Relaxed point defects in InSb (F-43m)

Each is one defect in a periodic cell, named by the atoms that it adds and removes. Nearby atoms may have rearranged, and its site needn't be the most stable one. Unless it was free, the lattice is the bulk crystal's, which may come from another functional.

One interstitial C atom (CIn27Sb27), loosely relaxed in r2SCAN:
55
Lattice="9.8343 0 -9.8343 0 9.8343 -9.8343 9.8343 9.8343 0" pbc="T T T"
Sb 11.406 11.467 -18.036
Sb 14.694 14.75 -18.044
Sb 17.96 18.001 -17.981
In 13.116 9.888 -16.398
In 16.321 13.238 -16.291
In 16.263 19.418 -16.166
Sb 18.444 14.599 -14.992
Sb 11.515 8.218 -14.76
Sb 11.295 14.704 -14.796
Sb 8.127 11.393 -14.748
Sb 14.698 11.534 -14.723
Sb 14.53 17.604 -14.51
C 15.159 15.74 -13.577
In 7.372 6.455 -13.212
In 12.918 13.072 -13.151
In 9.887 9.872 -13.125
In 16.351 9.87 -13.114
In 6.521 13.067 -13.114
In 13.046 19.536 -13.04
Sb 14.417 14.969 -11.735
Sb 11.516 4.922 -11.467
Sb 14.734 8.221 -11.462
Sb 4.869 11.415 -11.495
Sb 17.935 11.604 -11.519
Sb 8.138 14.726 -11.474
Sb 8.328 8.286 -11.389
Sb 11.432 11.456 -11.401
Sb 11.237 18.102 -11.418
In 16.207 13.335 -10.011
In 12.995 16.532 -9.87
In 16.355 6.55 -9.838
In 9.902 6.55 -9.79
In 6.531 9.859 -9.812
In 13.142 9.875 -9.781
In 19.453 9.941 -9.795
In 3.262 13.06 -9.834
In 9.775 13.119 -9.806
Sb 8.133 4.935 -8.267
Sb 11.577 14.702 -8.278
Sb 4.88 8.215 -8.207
Sb 11.457 8.26 -8.169
Sb 14.871 11.44 -8.174
Sb 8.115 11.527 -8.151
In 0.201 6.618 -6.731
In 9.683 3.228 -6.611
In 12.948 6.464 -6.615
In 6.532 6.566 -6.585
In 9.772 9.875 -6.55
In 13.172 13.05 -6.583
Sb 4.922 4.902 -4.936
Sb 8.131 8.222 -4.929
Sb 11.566 11.373 -4.935
In 0.162 3.177 -3.265
In 3.313 6.56 -3.29
In 9.743 6.556 -3.286

One interstitial C atom (CIn27Sb27, charge -2), loosely relaxed in r2SCAN:
55
Lattice="9.8343 0 -9.8343 0 9.8343 -9.8343 9.8343 9.8343 0" pbc="T T T"
In 10.119 10.25 -19.267
Sb 15.112 15.038 -18.249
Sb 18.194 18.231 -17.923
Sb 12.562 12.86 -17.604
C 11.118 11.21 -17.54
In 12.526 9.788 -16.518
In 9.707 12.55 -16.411
In 19.613 16.334 -16.339
In 16.219 19.513 -16.322
Sb 14.405 11.673 -15.248
Sb 14.498 17.74 -14.905
Sb 11.128 14.673 -14.783
Sb 18.001 14.67 -14.723
Sb 11.361 8.094 -14.607
Sb 8.014 11.287 -14.608
In 16.19 10.157 -13.357
In 12.97 13.161 -13.262
In 16.284 16.343 -13.168
In 13.1 19.538 -13.173
In 9.838 16.463 -12.986
In 9.71 9.703 -12.949
Sb 5.089 11.318 -11.653
Sb 14.828 8.327 -11.56
Sb 11.602 4.896 -11.537
Sb 11.465 11.428 -11.515
Sb 14.676 14.655 -11.522
Sb 8.108 7.985 -11.367
Sb 18.112 11.422 -11.411
Sb 8.224 14.787 -11.394
Sb 11.45 18.187 -11.303
In 16.671 6.939 -9.922
In 13.118 9.8 -9.854
In 16.426 13.109 -9.873
In 13.125 16.381 -9.872
In 9.884 6.365 -9.798
In 6.527 9.741 -9.754
In 9.871 13.06 -9.827
Sb 11.469 8.123 -8.234
Sb 8.256 11.38 -8.201
Sb 14.763 11.443 -8.207
Sb 11.466 14.754 -8.188
Sb 8.248 4.758 -8.103
Sb 4.766 8.224 -8.115
In 12.874 6.075 -6.839
In 6.604 13.171 -6.734
In 6.615 6.597 -6.565
In 13.123 13.087 -6.573
In 9.86 9.728 -6.515
Sb 4.934 4.937 -4.958
Sb 11.492 11.442 -4.926
Sb 8.153 8.251 -4.822
In 6.598 3.37 -3.28
In 3.358 6.592 -3.27
In 0.032 3.243 -3.232
In 3.822 3.471 -0.375

One interstitial C atom (CIn27Sb27, charge -4), loosely relaxed in r2SCAN:
55
Lattice="9.8343 0 -9.8343 0 9.8343 -9.8343 9.8343 9.8343 0" pbc="T T T"
Sb 14.782 14.764 -18.239
Sb 11.478 11.487 -18.022
Sb 18.023 18.032 -18.019
In 16.052 13.428 -16.061
In 13.496 16.027 -16.028
C 14.75 14.677 -14.771
Sb 18.226 14.763 -14.785
Sb 14.749 18.255 -14.759
Sb 11.452 8.22 -14.726
Sb 14.748 11.26 -14.749
Sb 8.243 11.465 -14.721
Sb 11.281 14.781 -14.721
In 13.459 13.447 -13.455
In 16.005 16.02 -13.503
In 13.117 6.563 -13.104
In 6.577 13.105 -13.09
In 9.812 9.8 -12.944
Sb 8.004 8.001 -11.674
Sb 11.581 11.567 -11.586
Sb 18.023 11.491 -11.479
Sb 11.476 18.033 -11.484
Sb 11.451 4.955 -11.443
Sb 14.73 8.23 -11.442
Sb 4.946 11.452 -11.435
Sb 8.238 14.718 -11.427
Sb 14.726 14.768 -11.275
In 6.723 9.792 -9.862
In 9.833 0.004 -9.834
In 6.562 3.294 -9.78
In 3.254 6.567 -9.761
In 9.83 6.758 -9.836
In 12.948 9.813 -9.811
In 9.831 12.929 -9.828
Sb 8.222 4.955 -8.215
Sb 4.935 8.219 -8.221
Sb 14.726 11.464 -8.235
Sb 11.432 14.717 -8.238
Sb 8.08 11.553 -8.082
Sb 11.651 8.025 -8.014
In 9.857 9.806 -6.709
In 6.575 0.101 -6.564
In 9.794 3.296 -6.553
In 0.082 6.566 -6.573
In 6.557 6.563 -6.555
In 3.266 9.775 -6.565
In 13.099 13.111 -6.57
Sb 4.921 4.9 -4.911
Sb 8.215 8.227 -4.935
Sb 11.432 11.466 -4.942
In 3.265 0.093 -3.271
In 0.051 3.297 -3.271
In 9.751 6.567 -3.259
In 6.564 9.782 -3.265
In 3.276 3.281 -0.052
In 6.577 6.57 -0.078

One interstitial C atom (CIn27Sb27, charge -3, atomic moments summing to 0.5 μB), loosely relaxed in r2SCAN:
55
Lattice="9.8343 0 -9.8343 0 9.8343 -9.8343 9.8343 9.8343 0" pbc="T T T"
In 10.124 10.269 -19.286
Sb 15.129 15.056 -18.226
Sb 18.206 18.246 -17.91
Sb 12.543 12.859 -17.612
C 11.093 11.221 -17.538
In 12.465 9.749 -16.572
In 9.676 12.527 -16.418
In 19.615 16.336 -16.325
In 16.205 19.504 -16.315
Sb 14.346 11.687 -15.309
Sb 14.487 17.713 -14.908
Sb 11.103 14.663 -14.768
Sb 18.006 14.659 -14.709
Sb 11.37 8.104 -14.592
Sb 8.002 11.283 -14.596
In 16.167 10.189 -13.401
In 12.977 13.17 -13.266
In 16.283 16.335 -13.158
In 13.106 19.529 -13.17
In 9.832 16.483 -12.996
In 9.708 9.703 -12.949
Sb 14.84 8.344 -11.572
Sb 5.099 11.315 -11.647
Sb 11.629 4.888 -11.524
Sb 11.472 11.435 -11.516
Sb 14.689 14.647 -11.5
Sb 8.121 7.984 -11.364
Sb 18.107 11.399 -11.42
Sb 8.228 14.798 -11.396
Sb 11.458 18.18 -11.294
In 3.866 13.321 -10.195
In 6.629 3.278 -9.856
In 16.678 6.957 -9.92
In 13.122 9.799 -9.855
In 9.884 6.347 -9.818
In 3.325 6.57 -9.848
In 6.531 9.727 -9.764
In 9.876 13.068 -9.828
Sb 11.467 8.118 -8.241
Sb 8.261 11.384 -8.206
Sb 14.768 11.452 -8.201
Sb 11.474 14.768 -8.184
Sb 8.295 4.76 -8.087
Sb 4.781 8.269 -8.084
In 12.832 6.036 -6.856
In 6.604 13.16 -6.723
In 6.604 6.582 -6.611
In 13.117 13.089 -6.561
In 9.845 9.711 -6.516
Sb 4.939 4.947 -4.956
Sb 11.488 11.427 -4.924
Sb 8.124 8.245 -4.83
In 6.59 3.377 -3.277
In 3.369 6.592 -3.263
In 0.046 3.234 -3.212

One interstitial C atom (CIn27Sb27, charge -1, atomic moments summing to 0.5 μB), loosely relaxed in r2SCAN:
55
Lattice="9.8343 0 -9.8343 0 9.8343 -9.8343 9.8343 9.8343 0" pbc="T T T"
In 10.133 10.126 -19.275
Sb 15.012 15.013 -18.19
Sb 18.147 18.19 -17.95
C 11.125 11.159 -17.575
Sb 12.615 12.711 -17.631
In 12.611 9.79 -16.487
In 9.725 12.516 -16.441
In 19.574 16.319 -16.364
In 16.255 19.569 -16.345
Sb 14.603 11.399 -14.93
Sb 11.306 14.609 -14.936
Sb 14.621 17.879 -14.768
Sb 11.317 8.113 -14.655
Sb 17.956 14.659 -14.745
Sb 8.031 11.317 -14.615
In 13.038 13.098 -13.256
In 16.379 9.953 -13.163
In 16.332 16.324 -13.108
In 9.917 16.393 -13.133
In 9.707 9.722 -12.959
Sb 5.079 11.384 -11.661
Sb 11.539 4.946 -11.568
Sb 14.772 8.278 -11.515
Sb 11.428 11.465 -11.521
Sb 14.671 14.66 -11.511
Sb 8.236 14.818 -11.481
Sb 18.135 11.441 -11.372
Sb 11.435 18.143 -11.363
Sb 8.122 8.024 -11.345
In 13.08 9.851 -9.862
In 9.816 13.102 -9.85
In 16.401 13.11 -9.862
In 13.096 16.378 -9.886
In 9.87 6.395 -9.77
In 6.502 9.78 -9.779
Sb 4.755 8.229 -8.156
Sb 11.448 8.18 -8.229
Sb 8.173 11.453 -8.214
Sb 14.741 11.456 -8.206
Sb 11.439 14.759 -8.206
Sb 8.247 4.747 -8.104
In 13.048 6.411 -6.682
In 6.574 6.584 -6.6
In 9.809 9.808 -6.558
In 6.463 13.11 -6.647
In 13.09 13.1 -6.587
Sb 4.902 4.945 -4.981
Sb 8.186 8.201 -4.889
Sb 11.465 11.461 -4.937
In 6.587 3.393 -3.321
In 3.32 6.616 -3.322
In 13.074 9.783 -3.299
In 9.836 13.09 -3.26
In 3.738 3.512 -0.419
In 6.793 6.851 -0.078

One interstitial C atom (CIn27Sb27, charge +1, atomic moments summing to 0.5 μB), loosely relaxed in r2SCAN:
55
Lattice="9.8343 0 -9.8343 0 9.8343 -9.8343 9.8343 9.8343 0" pbc="T T T"
Sb 11.394 11.449 -18.055
Sb 14.701 14.725 -18.024
Sb 17.955 17.96 -17.967
In 16.365 13.133 -16.388
In 16.308 19.44 -16.183
Sb 18.371 14.569 -14.953
Sb 11.518 8.207 -14.772
Sb 14.719 11.493 -14.777
Sb 11.247 14.683 -14.824
Sb 8.126 11.405 -14.734
Sb 14.477 17.729 -14.496
In 12.943 13.067 -13.255
In 9.953 9.924 -13.151
C 15.231 16.214 -13.2
In 7.527 6.518 -13.133
In 16.337 9.838 -13.129
In 12.963 19.612 -12.991
Sb 14.366 14.972 -11.73
Sb 11.508 4.9 -11.471
Sb 14.731 8.196 -11.47
Sb 4.865 11.431 -11.495
Sb 17.931 11.559 -11.54
Sb 8.119 14.715 -11.472
Sb 11.51 11.497 -11.425
Sb 11.192 18.085 -11.435
Sb 8.447 8.361 -11.333
In 16.238 13.313 -10.044
In 12.935 16.542 -9.855
In 9.938 6.523 -9.756
In 16.336 6.531 -9.831
In 6.51 9.838 -9.845
In 13.156 9.852 -9.793
In 19.43 9.913 -9.779
In 3.256 13.061 -9.824
In 9.793 13.114 -9.847
Sb 8.111 4.937 -8.282
Sb 11.548 14.689 -8.266
Sb 4.876 8.191 -8.237
Sb 14.872 11.438 -8.192
Sb 8.161 11.472 -8.209
Sb 11.504 8.229 -8.147
In 9.651 3.2 -6.655
In 0.169 6.576 -6.679
In 12.964 6.422 -6.572
In 6.507 6.551 -6.591
In 9.78 9.828 -6.56
In 3.267 9.861 -6.601
In 13.178 13.048 -6.601
Sb 11.542 11.382 -4.973
Sb 4.897 4.901 -4.943
Sb 8.117 8.201 -4.948
In 0.153 3.156 -3.263
In 6.5 3.247 -3.29
In 3.292 6.549 -3.288
In 9.709 6.531 -3.299

One interstitial Fe atom (FeIn27Sb27, charge +2, atomic moments summing to 3.5 μB), loosely relaxed in r2SCAN:
55
Lattice="9.8343 0 -9.8343 0 9.8343 -9.8343 9.8343 9.8343 0" pbc="T T T"
Sb 11.506 11.507 -18.076
Sb 14.803 14.794 -18.126
Sb 18.063 18.047 -18.07
In 13.111 9.892 -16.417
In 16.418 13.196 -16.442
In 13.219 16.421 -16.441
Sb 11.513 8.209 -14.774
Sb 8.227 11.513 -14.777
Sb 18.088 14.772 -14.788
Sb 14.796 18.09 -14.792
Sb 14.723 11.577 -14.731
Sb 11.594 14.715 -14.72
Fe 14.207 14.216 -14.184
In 6.596 6.599 -13.193
In 9.727 9.73 -13.196
In 16.432 9.903 -13.127
In 9.895 16.434 -13.127
In 12.728 12.752 -12.748
Sb 14.698 14.706 -11.559
Sb 11.506 4.943 -11.504
Sb 14.775 8.233 -11.526
Sb 4.952 11.499 -11.504
Sb 18.077 11.507 -11.501
Sb 8.248 14.762 -11.528
Sb 11.505 18.08 -11.51
Sb 8.157 8.15 -11.447
Sb 11.188 11.156 -11.204
In 6.599 3.3 -9.876
In 3.271 6.618 -9.868
In 9.857 6.535 -9.847
In 6.531 9.852 -9.843
In 13.186 9.736 -9.735
In 9.738 13.155 -9.745
Sb 8.204 4.929 -8.198
Sb 11.457 8.149 -8.152
Sb 4.919 8.205 -8.196
Sb 8.153 11.445 -8.152
Sb 14.769 11.512 -8.227
Sb 11.51 14.753 -8.235
In 6.618 0.064 -6.618
In 3.305 3.31 -6.569
In 9.889 3.304 -6.589
In 0.057 6.604 -6.61
In 6.568 6.581 -6.565
In 9.849 9.849 -6.527
Sb 4.939 4.935 -4.938
Sb 8.202 8.203 -4.921
Sb 11.502 11.5 -4.946
In 3.311 0.051 -3.307
In 0.046 3.306 -3.298
In 6.576 3.309 -3.303
In 3.309 6.575 -3.299
In 6.62 6.611 -0.091
In 0.023 0.035 -0.017
In 3.307 3.304 -0.045

One interstitial Fe atom (FeIn27Sb27, charge +4), loosely relaxed in r2SCAN:
55
Lattice="9.8343 0 -9.8343 0 9.8343 -9.8343 9.8343 9.8343 0" pbc="T T T"
Sb 14.785 14.701 -18.071
Sb 11.542 11.516 -17.986
Sb 18.025 18.005 -18.029
In 9.834 6.563 -16.382
In 9.886 13.196 -16.35
Sb 11.471 8.156 -14.75
Sb 14.795 11.384 -14.791
Sb 18.044 14.702 -14.774
Sb 8.233 11.508 -14.716
Sb 14.682 17.895 -14.714
Sb 11.695 14.898 -14.541
In 6.703 6.597 -13.138
In 9.826 9.798 -13.14
In 13.116 12.872 -13.113
Fe 13.109 16.536 -13.098
Sb 14.539 14.88 -11.682
Sb 11.479 4.902 -11.493
Sb 14.753 8.155 -11.481
Sb 4.937 11.445 -11.458
Sb 17.996 11.502 -11.508
Sb 8.181 14.695 -11.455
Sb 11.523 17.921 -11.508
Sb 8.209 8.198 -11.432
Sb 11.43 11.385 -11.443
In 9.84 6.517 -9.851
In 6.533 3.342 -9.838
In 13.133 9.797 -9.849
In 6.576 9.86 -9.807
In 9.845 13.099 -9.837
In 9.766 0.158 -9.726
In 3.269 6.574 -9.675
Sb 8.203 4.922 -8.189
Sb 4.965 8.202 -8.171
Sb 11.426 8.199 -8.233
Sb 8.201 11.488 -8.189
Sb 14.683 11.502 -8.232
Sb 11.442 14.707 -8.166
In 13.125 6.572 -6.734
In 6.634 0.156 -6.645
In 9.825 9.848 -6.577
In 6.548 13.103 -6.554
In 3.268 3.28 -6.523
In 6.545 6.519 -6.543
In 3.259 9.795 -6.549
Sb 8.181 8.193 -4.963
Sb 4.906 4.898 -4.907
Sb 11.453 11.444 -4.929
In 3.283 0.053 -3.278
In 0.023 3.276 -3.279
In 6.528 3.276 -3.278
In 3.279 6.55 -3.28
In 6.565 9.798 -3.254
In 9.687 6.606 -3.236
In 3.281 3.284 -0.04
In 6.559 6.563 -0.014

One interstitial Fe atom (FeIn27Sb27, atomic moments summing to 3.4 μB), loosely relaxed in r2SCAN:
55
Lattice="9.8343 0 -9.8343 0 9.8343 -9.8343 9.8343 9.8343 0" pbc="T T T"
Sb 14.814 14.767 -18.114
Sb 11.479 11.523 -18.049
Sb 18.054 18.064 -18.035
In 13.128 9.927 -16.385
In 13.261 16.316 -16.316
Sb 11.502 8.247 -14.76
Sb 18.131 14.754 -14.808
Sb 14.764 18.139 -14.773
Sb 8.222 11.507 -14.747
Sb 14.712 11.613 -14.701
Fe 14.606 14.311 -14.673
Sb 11.509 14.722 -14.694
In 16.236 16.229 -13.31
In 13.133 6.592 -13.126
In 9.731 9.737 -13.129
In 16.403 9.924 -13.114
In 12.882 12.994 -12.866
Sb 8.064 8.046 -11.573
Sb 11.489 4.965 -11.484
Sb 14.768 8.246 -11.495
Sb 4.944 11.494 -11.473
Sb 18.059 11.524 -11.466
Sb 14.679 14.709 -11.456
Sb 8.233 14.76 -11.486
Sb 11.494 18.069 -11.472
Sb 11.318 11.287 -11.339
In 9.816 6.592 -9.857
In 6.552 9.771 -9.893
In 9.85 0.035 -9.839
In 6.558 3.297 -9.83
In 3.268 6.585 -9.821
In 13.121 9.758 -9.752
In 9.783 13.096 -9.782
Sb 8.196 4.946 -8.195
Sb 4.905 8.231 -8.178
Sb 8.19 11.374 -8.205
Sb 14.745 11.49 -8.208
Sb 11.48 14.747 -8.215
Sb 11.511 8.088 -8.124
In 6.595 0.071 -6.583
In 3.289 3.297 -6.558
In 9.853 3.316 -6.559
In 0.068 6.606 -6.593
In 6.56 6.588 -6.556
In 6.652 13.156 -6.642
In 9.877 9.794 -6.549
Sb 4.926 4.937 -4.923
Sb 8.188 8.226 -4.9
Sb 11.481 11.486 -4.934
In 3.282 0.058 -3.273
In 0.045 3.295 -3.28
In 6.569 3.305 -3.282
In 9.862 6.597 -3.27
In 6.614 6.619 -0.056
In 3.285 3.303 -0.032

One interstitial Fe atom (FeIn27Sb27, charge -2, atomic moments summing to 3.2 μB), loosely relaxed in r2SCAN:
55
Lattice="9.8343 0 -9.8343 0 9.8343 -9.8343 9.8343 9.8343 0" pbc="T T T"
Sb 14.937 14.803 -18.166
Sb 18.073 18.104 -18.084
Sb 11.536 11.564 -18.021
In 9.888 13.168 -16.356
In 13.278 10.095 -16.284
In 13.403 16.05 -16.149
Sb 18.176 14.788 -14.916
Sb 11.565 8.328 -14.772
Sb 8.235 11.474 -14.755
Sb 14.836 11.999 -14.791
Sb 14.794 18.122 -14.763
Sb 11.417 14.68 -14.496
Fe 14.023 14.387 -14.03
In 16.124 16.005 -13.394
In 16.309 10.105 -13.244
In 13.143 6.619 -13.122
In 9.634 9.601 -13.127
In 12.663 12.552 -12.838
Sb 7.979 7.849 -11.617
Sb 14.784 8.346 -11.556
Sb 11.52 4.955 -11.491
Sb 4.972 11.487 -11.481
Sb 18.054 11.58 -11.519
Sb 8.237 14.807 -11.526
Sb 11.476 18.141 -11.481
Sb 14.427 14.586 -11.442
Sb 11.133 11.046 -11.158
In 6.614 9.721 -9.95
In 16.354 13.173 -9.897
In 9.859 0.136 -9.842
In 9.844 6.59 -9.825
In 3.298 6.684 -9.832
In 9.821 13.174 -9.829
In 13.115 9.633 -9.662
Sb 8.336 11.32 -8.323
Sb 8.189 4.911 -8.193
Sb 4.934 8.305 -8.155
Sb 14.75 11.486 -8.241
Sb 11.523 14.809 -8.237
Sb 11.63 7.884 -7.985
In 6.806 13.108 -6.815
In 6.589 0.058 -6.6
In 3.311 3.313 -6.591
In 6.59 6.611 -6.574
In 0.124 6.684 -6.611
In 9.961 9.732 -6.602
Sb 11.499 11.501 -4.971
Sb 4.946 4.959 -4.931
Sb 8.153 8.332 -4.928
In 3.304 0.069 -3.304
In 0.052 3.348 -3.342
In 6.592 3.297 -3.3
In 9.796 6.701 -3.292
In 6.607 6.677 -0.144
In 3.358 3.339 -0.017

One interstitial Fe atom (FeIn27Sb27, charge -1, atomic moments summing to 4 μB), loosely relaxed in r2SCAN:
55
Lattice="9.8343 0 -9.8343 0 9.8343 -9.8343 9.8343 9.8343 0" pbc="T T T"
Sb 14.846 14.791 -18.136
Sb 18.04 18.081 -18.056
Sb 11.486 11.528 -18.04
In 13.136 9.914 -16.391
In 9.866 13.151 -16.368
In 13.336 16.274 -16.255
Sb 11.499 8.24 -14.764
Sb 18.118 14.768 -14.823
Sb 14.776 18.189 -14.752
Sb 8.225 11.5 -14.74
Sb 14.719 11.604 -14.699
Fe 14.63 14.302 -14.67
Sb 11.503 14.739 -14.67
In 16.23 16.245 -13.314
In 13.132 6.593 -13.117
In 9.728 9.722 -13.12
In 16.399 9.926 -13.122
In 12.855 12.954 -12.906
Sb 8.077 8.03 -11.551
Sb 11.492 4.957 -11.476
Sb 14.764 8.267 -11.496
Sb 4.938 11.487 -11.463
Sb 18.057 11.536 -11.47
Sb 14.657 14.692 -11.494
Sb 8.229 14.758 -11.483
Sb 11.466 18.076 -11.486
Sb 11.313 11.275 -11.324
In 6.558 9.765 -9.888
In 13.088 16.415 -9.86
In 9.849 0.05 -9.841
In 6.551 3.315 -9.848
In 9.843 6.593 -9.825
In 9.769 13.09 -9.784
In 13.112 9.748 -9.733
Sb 8.205 4.934 -8.188
Sb 4.903 8.209 -8.193
Sb 8.197 11.367 -8.193
Sb 14.743 11.507 -8.214
Sb 11.475 14.755 -8.227
Sb 11.56 8.055 -8.073
In 6.633 13.152 -6.657
In 6.594 0.086 -6.592
In 3.282 3.311 -6.564
In 0.051 6.616 -6.618
In 6.567 6.585 -6.556
In 9.891 9.777 -6.555
Sb 4.93 4.938 -4.916
Sb 8.187 8.237 -4.901
Sb 11.473 11.503 -4.94
In 3.259 0.074 -3.267
In 0.029 3.314 -3.29
In 6.566 3.294 -3.274
In 9.827 6.578 -3.28
In 6.609 6.621 -0.094
In 3.302 3.312 -0.015

One interstitial Fe atom (FeIn27Sb27, charge +1, atomic moments summing to 2.8 μB), loosely relaxed in r2SCAN:
55
Lattice="9.8343 0 -9.8343 0 9.8343 -9.8343 9.8343 9.8343 0" pbc="T T T"
Sb 11.513 11.507 -18.073
Sb 14.8 14.801 -18.126
Sb 18.075 18.054 -18.078
In 13.156 9.921 -16.405
In 16.395 13.225 -16.398
In 13.19 16.398 -16.438
Sb 11.528 8.234 -14.786
Sb 8.222 11.502 -14.784
Sb 18.119 14.797 -14.798
Sb 14.792 18.061 -14.793
Sb 14.697 11.622 -14.696
Sb 11.556 14.718 -14.737
Fe 14.124 14.222 -14.133
In 9.737 9.729 -13.194
In 16.435 16.397 -13.186
In 16.41 9.925 -13.149
In 9.903 16.431 -13.138
In 12.709 12.743 -12.717
Sb 14.734 14.716 -11.556
Sb 11.51 4.943 -11.511
Sb 8.158 8.151 -11.458
Sb 14.783 8.238 -11.531
Sb 4.954 11.496 -11.509
Sb 18.077 11.504 -11.506
Sb 8.248 14.767 -11.53
Sb 11.515 18.076 -11.511
Sb 11.166 11.158 -11.173
In 6.595 3.289 -9.88
In 9.853 6.529 -9.854
In 3.307 6.595 -9.895
In 6.538 9.845 -9.842
In 13.187 9.73 -9.738
In 9.718 13.163 -9.716
Sb 8.203 4.917 -8.207
Sb 11.454 8.15 -8.159
Sb 4.916 8.209 -8.199
Sb 14.78 11.501 -8.225
Sb 11.526 14.766 -8.246
Sb 8.124 11.464 -8.125
In 6.608 0.029 -6.608
In 3.311 3.304 -6.579
In 9.882 3.293 -6.595
In 0.083 6.607 -6.62
In 6.581 6.582 -6.578
In 9.842 9.847 -6.533
Sb 11.509 11.496 -4.952
Sb 4.945 4.943 -4.947
Sb 8.199 8.21 -4.914
In 3.319 0.034 -3.315
In 0.047 3.3 -3.307
In 6.582 3.305 -3.31
In 3.31 6.581 -3.309
In 6.623 6.61 -0.09
In 0.04 0.033 -0.031
In 3.31 3.3 -0.047

One interstitial Fe atom (FeIn27Sb27, charge +3, atomic moments summing to 4.1 μB), loosely relaxed in r2SCAN:
55
Lattice="9.8343 0 -9.8343 0 9.8343 -9.8343 9.8343 9.8343 0" pbc="T T T"
Sb 11.509 11.511 -18.089
Sb 14.798 14.788 -18.12
Sb 18.062 18.052 -18.066
In 13.113 9.896 -16.436
In 16.43 13.227 -16.429
In 13.235 16.425 -16.426
Sb 11.515 8.228 -14.769
Sb 8.228 11.516 -14.769
Sb 18.119 14.788 -14.801
Sb 14.804 18.109 -14.804
Sb 14.71 11.582 -14.71
Sb 11.59 14.71 -14.706
Fe 14.174 14.171 -14.186
In 9.715 9.731 -13.188
In 16.425 16.42 -13.236
In 16.439 9.897 -13.105
In 9.881 16.447 -13.099
In 12.709 12.73 -12.708
Sb 14.699 14.7 -11.6
Sb 11.505 4.947 -11.504
Sb 8.138 8.128 -11.459
Sb 14.765 8.229 -11.517
Sb 4.954 11.495 -11.503
Sb 18.091 11.513 -11.509
Sb 8.241 14.75 -11.513
Sb 11.517 18.086 -11.513
Sb 11.165 11.131 -11.172
In 6.601 3.291 -9.881
In 3.274 6.609 -9.878
In 9.855 6.551 -9.853
In 6.538 9.853 -9.853
In 13.182 9.732 -9.719
In 9.729 13.149 -9.725
Sb 8.207 4.929 -8.208
Sb 4.93 8.2 -8.202
Sb 14.765 11.516 -8.232
Sb 11.512 14.752 -8.242
Sb 11.456 8.131 -8.14
Sb 8.137 11.435 -8.135
In 6.622 0.079 -6.623
In 3.304 3.317 -6.574
In 9.884 3.293 -6.601
In 0.081 6.621 -6.626
In 6.574 6.579 -6.57
In 9.858 9.854 -6.531
Sb 4.936 4.933 -4.937
Sb 8.203 8.201 -4.927
Sb 11.507 11.496 -4.95
In 3.317 0.059 -3.312
In 0.061 3.314 -3.309
In 6.574 3.318 -3.303
In 3.306 6.588 -3.307
In 3.308 3.311 -0.058
In 6.625 6.62 -0.083
In 0.023 0.029 -0.02
